Relaxed structures: Fm-3m HfN(100) on Ibam SiSe2(110)

13 cells of HfN(100) on 4 of SiSe2(110), with [05-1] along [1-10]; the film is strained by +1.7% and −1.3% in the plane and +0.2% along its normal. The learned potential PET-MAD placed the film on the substrate, for up to three pairs of terminations. DFT then relaxed up to 6 Å on each side of the interface, with the rest of the substrate held and the rest of the film rigid, and the same atoms of each slab alone.

The interface (78 Hf, 78 N, 64 Se and 32 Si atoms), relaxed in r2SCAN+rVV10:
252
Lattice="0 11.3601 0 -11.7015 0 0 0 0 46.08" pbc="T T F"
Se -5.868 3.573 6.699
Se -0.018 3.573 6.699
Se -8.794 9.253 6.699
Se -2.943 9.253 6.699
Se -8.796 5.561 8.039
Se -2.945 5.561 8.039
Se -5.87 11.241 8.039
Se -0.019 11.241 8.039
Si -10.257 3.853 8.423
Si -7.332 3.853 8.422
Si -4.407 3.853 8.423
Si -1.481 3.853 8.422
Si -10.257 9.533 8.422
Si -7.332 9.533 8.423
Si -4.406 9.533 8.422
Si -1.481 9.533 8.423
Se -8.797 2.138 8.774
Se -2.946 2.138 8.774
Se -5.871 7.819 8.774
Se -0.021 7.819 8.774
Se -5.869 4.134 10.15
Se -0.018 4.134 10.15
Se -8.794 9.814 10.15
Se -2.943 9.814 10.15
Se -5.851 0.337 11.819
Se 0 0.337 11.819
Se -8.776 6.017 11.819
Se -2.925 6.017 11.819
Se -8.776 2.368 13.084
Se -2.925 2.368 13.084
Se -5.851 8.048 13.084
Se 0 8.048 13.084
Si -10.239 0.674 13.54
Si -7.314 0.674 13.54
Si -4.388 0.674 13.54
Si -1.463 0.674 13.54
Si -10.239 6.354 13.54
Si -7.314 6.354 13.54
Si -4.388 6.354 13.54
Si -1.463 6.354 13.54
Se -5.851 4.661 13.996
Se 0 4.661 13.996
Se -8.776 10.341 13.996
Se -2.925 10.341 13.996
Se -5.851 1.011 15.261
Se 0 1.011 15.261
Se -8.776 6.691 15.261
Se -2.925 6.691 15.261
Se -8.776 2.84 16.918
Se -2.925 2.84 16.918
Se -5.851 8.52 16.918
Se 0 8.52 16.918
Se -5.851 4.871 18.183
Se 0 4.871 18.183
Se -8.776 10.551 18.183
Se -2.925 10.551 18.183
Si -10.239 3.177 18.639
Si -7.314 3.177 18.639
Si -4.388 3.177 18.639
Si -1.463 3.177 18.639
Si -10.239 8.857 18.639
Si -7.314 8.857 18.639
Si -4.388 8.857 18.639
Si -1.463 8.857 18.639
Se -5.851 1.484 19.095
Se 0 1.484 19.095
Se -8.776 7.164 19.095
Se -2.925 7.164 19.095
Se -8.776 3.514 20.36
Se -2.925 3.514 20.36
Se -5.851 9.194 20.36
Se 0 9.194 20.36
Se -4.005 6.895 22.345
Se -10.827 1.018 22.443
Se -0.491 5.545 22.357
Se -2.376 10.704 22.373
Se -6.915 4.546 23.171
Si -2.31 6.105 23.596
Se -7.757 10.149 23.613
Si -0.727 0.08 23.74
Se -5.272 1.442 23.876
Si -5.168 5.74 23.914
Si -9.485 0.131 24.056
Si -3.627 11.292 24.234
Si -11.41 5.686 24.542
Se -3.43 4.564 24.912
Se -9.478 6.731 25.077
Se -1.173 7.439 25.097
Se -11.043 10.145 25.096
Si -6.731 0.216 25.214
Se -2.027 1.299 25.186
Se -8.566 1.84 25.219
Se -11.611 3.627 25.267
Si -7.682 5.169 25.332
Se -6.268 7.112 25.343
Se -4.136 9.418 25.258
N -4.245 0.412 27.987
Hf -1.986 0.851 28.001
N -11.435 1.283 27.978
Hf -9.192 1.705 27.998
N -6.929 2.156 28.012
N -2.448 3.031 27.998
Hf -0.176 3.491 27.963
N -9.63 3.906 28.037
Hf -7.405 4.326 28.018
N -5.15 4.763 27.99
Hf -2.923 5.192 28.001
N -0.651 5.651 28.013
Hf -10.078 6.108 28.003
Hf -5.597 6.956 28.034
N -3.365 7.382 27.99
Hf -1.127 7.808 28.001
N -10.56 8.273 27.999
N -6.071 9.136 28.041
Hf -3.804 9.592 27.958
N -1.556 10.014 27.976
Hf -11.01 10.447 27.997
N -8.756 10.88 27.984
Hf -6.49 11.31 27.999
Hf -4.705 2.579 28.065
N -7.858 6.53 28.054
Hf -8.302 8.712 28.082
N -2.899 5.21 30.14
N -1.991 0.84 30.163
N -9.201 1.717 30.168
N -4.695 2.583 30.155
N -0.19 3.463 30.162
N -7.397 4.329 30.191
N -10.101 6.085 30.154
N -5.6 6.959 30.192
N -1.107 7.828 30.155
N -8.302 8.707 30.169
N -3.794 9.575 30.163
N -11.007 10.457 30.156
N -6.499 11.326 30.189
Hf -4.241 0.39 30.27
Hf -11.446 1.285 30.256
Hf -6.956 2.145 30.275
Hf -2.428 3.026 30.269
Hf -9.649 3.897 30.273
Hf -5.153 4.775 30.279
Hf -0.644 5.641 30.266
Hf -7.85 6.509 30.287
Hf -3.355 7.399 30.264
Hf -10.571 8.269 30.269
Hf -6.034 9.149 30.283
Hf -1.557 10.015 30.257
Hf -8.754 10.899 30.271
Hf -1.997 0.842 32.44
Hf -9.197 1.71 32.447
Hf -4.692 2.589 32.444
Hf -2.895 5.204 32.441
Hf -10.103 6.086 32.448
Hf -1.097 7.83 32.442
Hf -8.304 8.706 32.45
Hf -11 10.451 32.443
N -4.249 0.403 32.542
N -11.449 1.277 32.534
N -6.949 2.151 32.543
N -2.446 3.022 32.542
Hf -0.201 3.464 32.45
N -9.65 3.897 32.544
Hf -7.397 4.338 32.457
N -5.147 4.773 32.545
N -0.649 5.647 32.541
N -7.848 6.521 32.55
Hf -5.596 6.953 32.452
N -3.345 7.395 32.538
N -10.551 8.268 32.541
N -6.048 9.139 32.547
Hf -3.798 9.582 32.45
N -1.549 10.017 32.534
N -8.747 10.89 32.541
Hf -6.497 11.326 32.454
Hf -4.247 0.403 34.738
N -1.997 0.839 34.738
Hf -11.448 1.276 34.738
N -9.198 1.713 34.738
Hf -6.947 2.15 34.738
N -4.697 2.587 34.738
Hf -2.447 3.024 34.738
N -0.196 3.461 34.738
Hf -9.648 3.898 34.738
N -7.397 4.335 34.738
Hf -5.147 4.772 34.738
N -2.897 5.209 34.738
Hf -0.646 5.646 34.738
N -10.098 6.082 34.738
Hf -7.847 6.52 34.738
N -5.597 6.956 34.738
Hf -3.347 7.393 34.738
N -1.097 7.83 34.738
Hf -10.548 8.267 34.738
N -8.297 8.704 34.738
Hf -6.047 9.141 34.738
N -3.797 9.578 34.738
Hf -1.547 10.015 34.738
N -10.998 10.452 34.738
Hf -8.748 10.889 34.738
N -6.497 11.326 34.738
N -4.245 0.402 37.009
Hf -1.995 0.839 36.988
N -11.446 1.276 37.009
Hf -9.196 1.713 36.988
N -6.945 2.15 37.009
Hf -4.696 2.587 36.988
N -2.445 3.024 37.009
Hf -0.195 3.461 36.988
N -9.646 3.897 37.009
Hf -7.396 4.335 36.988
N -5.145 4.771 37.009
Hf -2.896 5.209 36.988
N -0.645 5.645 37.009
Hf -10.097 6.082 36.988
N -7.845 6.519 37.009
Hf -5.596 6.956 36.988
N -3.345 7.393 37.009
Hf -1.095 7.83 36.988
N -10.546 8.267 37.009
Hf -8.296 8.704 36.988
N -6.045 9.14 37.009
Hf -3.796 9.578 36.988
N -1.545 10.014 37.009
Hf -10.997 10.452 36.988
N -8.746 10.888 37.009
Hf -6.496 11.326 36.988
Hf -4.245 0.403 39.146
Hf -11.446 1.277 39.146
Hf -6.945 2.151 39.146
Hf -2.445 3.025 39.146
Hf -9.646 3.899 39.146
Hf -5.145 4.772 39.146
Hf -0.644 5.646 39.146
Hf -7.845 6.52 39.146
Hf -3.345 7.394 39.146
Hf -10.546 8.268 39.146
Hf -6.045 9.142 39.146
Hf -1.544 10.015 39.146
Hf -8.745 10.889 39.146
N -1.994 0.839 39.345
N -9.195 1.713 39.345
N -4.694 2.587 39.345
N -0.194 3.461 39.345
N -7.395 4.335 39.345
N -2.894 5.208 39.345
N -10.095 6.082 39.345
N -5.595 6.956 39.345
N -1.094 7.83 39.345
N -8.295 8.704 39.345
N -3.794 9.578 39.345
N -10.995 10.452 39.345
N -6.495 11.326 39.345

The strained slab of Fm-3m HfN(100) alone (78 Hf and 78 N atoms), relaxed in r2SCAN+rVV10:
156
Lattice="0 11.3601 0 -11.7015 0 0 0 0 25.6" pbc="T T F"
N -4.193 0.386 7.1
N -11.394 1.259 7.1
N -6.893 2.133 7.1
N -2.393 3.007 7.1
N -9.594 3.881 7.1
N -5.093 4.755 7.1
N -0.593 5.629 7.1
N -7.793 6.503 7.1
N -3.293 7.376 7.1
N -10.494 8.25 7.1
N -5.993 9.124 7.1
N -1.493 9.998 7.1
N -8.694 10.872 7.1
Hf -1.943 0.822 7.29
Hf -9.144 1.696 7.29
Hf -4.643 2.57 7.29
Hf -0.143 3.444 7.29
Hf -7.343 4.318 7.29
Hf -2.843 5.192 7.29
Hf -10.044 6.066 7.29
Hf -5.543 6.939 7.29
Hf -1.043 7.813 7.29
Hf -8.244 8.687 7.29
Hf -3.743 9.561 7.29
Hf -10.944 10.435 7.29
Hf -6.443 11.309 7.29
N -1.942 0.823 9.397
N -9.143 1.696 9.397
N -4.643 2.57 9.397
N -0.142 3.444 9.397
N -7.343 4.318 9.397
N -2.843 5.192 9.397
N -10.044 6.066 9.397
N -5.543 6.94 9.397
N -1.042 7.813 9.397
N -8.243 8.687 9.397
N -3.743 9.561 9.397
N -10.944 10.435 9.397
N -6.443 11.309 9.397
Hf -4.193 0.386 9.454
Hf -11.394 1.26 9.454
Hf -6.893 2.133 9.454
Hf -2.393 3.007 9.454
Hf -9.594 3.881 9.454
Hf -5.093 4.755 9.454
Hf -0.592 5.629 9.454
Hf -7.793 6.503 9.454
Hf -3.293 7.377 9.454
Hf -10.493 8.25 9.454
Hf -5.993 9.124 9.454
Hf -1.493 9.998 9.454
Hf -8.694 10.872 9.454
Hf -1.942 0.823 11.634
Hf -9.143 1.697 11.634
Hf -4.642 2.571 11.634
Hf -0.142 3.445 11.635
Hf -7.343 4.319 11.634
Hf -2.842 5.192 11.635
Hf -10.043 6.066 11.634
Hf -5.542 6.94 11.634
Hf -1.042 7.814 11.635
Hf -8.243 8.688 11.634
Hf -3.742 9.562 11.634
Hf -10.943 10.435 11.634
Hf -6.443 11.309 11.634
N -4.192 0.386 11.719
N -11.393 1.26 11.719
N -6.893 2.134 11.719
N -2.392 3.008 11.719
N -9.593 3.881 11.719
N -5.093 4.755 11.719
N -0.592 5.629 11.719
N -7.793 6.503 11.719
N -3.292 7.377 11.719
N -10.493 8.251 11.719
N -5.992 9.125 11.719
N -1.492 9.998 11.719
N -8.693 10.872 11.719
Hf -4.192 0.386 13.923
N -1.942 0.823 13.923
Hf -11.393 1.26 13.923
N -9.143 1.697 13.923
Hf -6.892 2.134 13.923
N -4.642 2.571 13.923
Hf -2.392 3.008 13.923
N -0.142 3.445 13.923
Hf -9.593 3.882 13.923
N -7.343 4.319 13.923
Hf -5.092 4.755 13.923
N -2.842 5.192 13.923
Hf -0.592 5.629 13.923
N -10.043 6.066 13.923
Hf -7.793 6.503 13.923
N -5.542 6.94 13.923
Hf -3.292 7.377 13.923
N -1.042 7.814 13.923
Hf -10.493 8.251 13.923
N -8.243 8.688 13.923
Hf -5.992 9.125 13.923
N -3.742 9.562 13.923
Hf -1.492 9.999 13.923
N -10.943 10.436 13.923
Hf -8.693 10.873 13.923
N -6.442 11.309 13.923
N -4.19 0.386 16.195
Hf -1.941 0.823 16.174
N -11.391 1.26 16.195
Hf -9.142 1.697 16.174
N -6.891 2.134 16.195
Hf -4.641 2.571 16.174
N -2.39 3.007 16.195
Hf -0.14 3.445 16.174
N -9.591 3.881 16.195
Hf -7.341 4.319 16.174
N -5.09 4.755 16.195
Hf -2.841 5.192 16.174
N -0.59 5.629 16.195
Hf -10.042 6.066 16.174
N -7.791 6.503 16.195
Hf -5.541 6.94 16.174
N -3.29 7.377 16.195
Hf -1.04 7.814 16.174
N -10.491 8.251 16.195
Hf -8.242 8.688 16.174
N -5.99 9.124 16.195
Hf -3.741 9.562 16.174
N -1.49 9.998 16.195
Hf -10.942 10.436 16.174
N -8.691 10.872 16.195
Hf -6.441 11.309 16.174
Hf -4.19 0.387 18.332
Hf -11.391 1.261 18.332
Hf -6.89 2.135 18.332
Hf -2.39 3.009 18.332
Hf -9.591 3.882 18.332
Hf -5.09 4.756 18.332
Hf -0.59 5.63 18.332
Hf -7.79 6.504 18.332
Hf -3.29 7.378 18.332
Hf -10.491 8.252 18.332
Hf -5.99 9.126 18.332
Hf -1.49 9.999 18.332
Hf -8.691 10.873 18.332
N -1.939 0.823 18.531
N -9.14 1.697 18.531
N -4.64 2.571 18.531
N -0.139 3.445 18.531
N -7.34 4.318 18.531
N -2.84 5.192 18.531
N -10.04 6.066 18.531
N -5.54 6.94 18.531
N -1.039 7.814 18.531
N -8.24 8.688 18.531
N -3.74 9.562 18.531
N -10.941 10.435 18.531
N -6.44 11.309 18.531
